Relaxed structures from a DFT study of gaseous GeH2I2; name: diiodogermane

They can include metastable forms and fragments. An ion may have rearranged or come apart. Learned potentials proposed many of the starting structures.

The neutral form of GeH2I2 (1 Ge, 2 H and 2 I atoms, singlet), relaxed in ωB97X-D3(BJ):
5
pbc="F F F"
Ge -0.136 0.195 0.022
H -0.176 1.319 -1.009
H -1.037 0.451 1.227
I 2.194 -0.05 0.826
I -0.845 -1.915 -1.066

The cation of GeH2I2 (1 Ge, 2 H and 2 I atoms, charge +1, doublet), relaxed in ωB97X-D3(BJ):
5
pbc="F F F"
Ge -0.287 0.37 0.112
H -0.402 1.528 -0.858
H -1.05 0.333 1.42
I 2.086 -0.391 0.398
I -0.346 -1.84 -1.072

The anion of GeH2I2 (1 Ge, 2 H and 2 I atoms, charge -1, doublet), relaxed in ωB97X-D3(BJ):
5
pbc="F F F"
Ge -0.025 0.132 -0.006
H 0.714 -0.741 -1.059
H -0.4 -0.859 1.131
I 2.181 1.244 1.18
I -2.47 0.223 -1.245
